Relaxed structures from a DFT study of an O vacancy holding one H in amorphous In-Ga-Zn oxide (In:Ga:Zn = 2:1:3)

They can include metastable forms and reference structures, such as a clean host or a free molecule. Learned potentials proposed many of the starting structures, and made any amorphous part.

A periodic cell (Ga12HIn24O89Zn36, charge +1), relaxed in HSE06:
162
Lattice="12.6884 0 0 0 12.6884 0 0 0 12.6884" pbc="T T T"
O 4.39 5.503 0.043
Ga 6.206 5.929 0.1
Zn 8.848 10.318 0.087
O 1.388 1.849 0.252
Ga 1.191 3.664 0.491
O 7.003 0.281 0.644
In 6.082 2.338 0.612
O 12.149 12.23 0.571
O 12.066 3.838 0.679
O 2.146 9.47 0.748
O 4.189 12.006 0.688
O 12.017 9.619 0.925
Zn 8.365 4.125 0.963
Zn 11.053 5.447 1.008
O 5.635 7.758 1.011
O 8.844 8.435 0.992
In 0.613 8.001 1.359
In 8.839 0.939 1.548
Zn 3.888 8.395 1.482
O 9.47 11.546 1.519
Ga 3.495 5.462 1.639
In 6.007 11.312 1.6
O 7.227 5.809 1.69
O 10.866 1.488 1.77
O 4.417 2.442 1.76
In 0.437 0.843 1.924
O 2.198 4.232 1.918
Zn 2.916 10.946 1.908
Ga 11.249 11.097 1.859
O 2.582 7.053 1.982
O 7.484 2.586 2.138
O 11.705 6.848 2.097
Zn 7.225 8.311 2.05
Zn 3.846 0.695 2.156
O 9.782 4.421 2.195
Zn 10.267 8.23 2.29
O 4.434 9.885 2.553
O 2.169 12.575 2.697
O 7.161 10.139 2.944
In 11.11 3.1 3.021
O 4.64 5.214 3.123
O 5.454 12.66 3.249
Ga 6.367 5.844 3.31
O 10.591 9.896 3.28
O 12.255 11.932 3.309
O 0.344 2.409 3.352
Zn 6.694 1.438 3.501
Zn 4.328 3.284 3.48
O 0.61 8.293 3.61
O 8.363 0.432 3.681
Zn 1.463 3.96 3.69
Zn 9.223 5.308 3.773
In 8.865 11.067 3.838
O 6.658 7.609 3.948
Zn 2.243 7.158 3.968
O 9.765 7.197 3.986
Zn 5.536 9.261 4.059
In 11.898 6.708 4.337
H 3.6 11.528 4.335
In 12.507 10.063 4.374
O 11.034 4.738 4.469
O 1.132 5.665 4.492
O 7.491 5.104 4.578
Zn 11.679 0.49 4.766
O 5.641 2.499 4.756
O 2.797 2.907 4.828
Zn 2.174 12.274 4.844
O 10.629 2.181 4.985
O 3.668 7.555 5.219
In 8.326 7.82 5.301
In 5.16 11.987 5.275
O 1.595 10.492 5.371
O 10.136 12.128 5.419
Zn 9.002 1.086 5.47
O 8.399 9.851 5.629
Zn 6.957 3.66 5.669
O 0.709 0.64 5.814
O 5.097 9.953 5.803
Ga 1.426 2.333 6.016
Ga 11.183 3.678 5.959
O 11.45 9.343 5.999
In 3.082 9.358 6.203
O 3.673 0.273 6.432
In 4.319 2.451 6.37
O 0.235 3.607 6.516
Zn 0.93 5.616 6.5
O 11.966 6.597 6.455
Zn 10.136 10.583 6.581
O 6.753 12.283 6.58
O 8.006 2.332 6.662
In 4.256 6.248 6.656
O 5.29 4.365 6.76
O 8.672 7.019 7.13
Zn 7.453 10.605 7.2
O 1.469 8.219 7.263
O 2.565 5.441 7.424
Ga 12.507 9.014 7.446
O 2.54 2.419 7.514
O 10.408 4.292 7.49
Zn 12.623 12.668 7.574
Zn 6.85 1.04 7.866
In 10.616 6.45 8.026
O 0.04 10.773 8.047
O 11.161 1.166 8.091
Zn 8.753 3.498 8.059
O 3.734 8.974 8.213
O 9.231 11.163 8.186
O 5.123 1.825 8.274
O 5.611 6.492 8.304
In 3.267 0.63 8.45
Ga 5.613 4.638 8.614
Zn 2.306 4.01 8.693
Zn 9.606 0.319 8.764
In 7.475 7.23 8.839
O 11.52 8.218 8.797
O 7.133 9.355 8.848
Ga 2.267 8.021 8.921
O 1.32 0.081 9.058
O 7.22 4.047 9.149
In 11.676 2.918 9.16
In 5.17 9.826 9.397
O 7.946 0.946 9.5
O 0.947 3.09 9.699
O 4.173 4.217 9.714
O 9.212 6.569 9.735
Ga 0.882 11.036 9.709
O 11.894 5.322 9.768
Zn 9.071 10.245 9.819
O 9.736 3.304 9.858
O 2.158 6.539 9.979
O 1.379 9.208 10.059
O 5.263 11.749 10.133
Zn 4.768 2.414 10.176
O 3.299 1.199 10.51
Zn 10.152 5.03 10.61
In 7.907 2.818 10.799
Ga 0.584 5.921 10.844
In 11.804 8.774 10.775
O 12.078 10.85 10.841
In 1.214 1.382 10.894
O 11.761 1.412 11.024
O 4.37 8.883 11.036
Zn 3.397 5.429 11.085
O 9.739 9.074 11.164
O 9.122 11.737 11.211
In 7.054 12.4 11.221
O 6.114 1.722 11.309
O 2.015 11.448 11.315
O 6.876 7.071 11.376
Zn 2.69 9.528 11.543
Zn 3.849 12.27 11.514
Zn 10.98 12.362 11.527
O 1.67 4.839 11.872
In 8.886 7.329 11.857
O 12.651 7.294 11.963
Zn 5.979 8.758 12.06
O 6.861 4.151 12.301
O 9.665 5.526 12.37
O 6.869 10.429 12.41
O 9.049 2.323 12.511
Zn 11.005 2.374 12.581
Zn 0.593 10.828 12.589
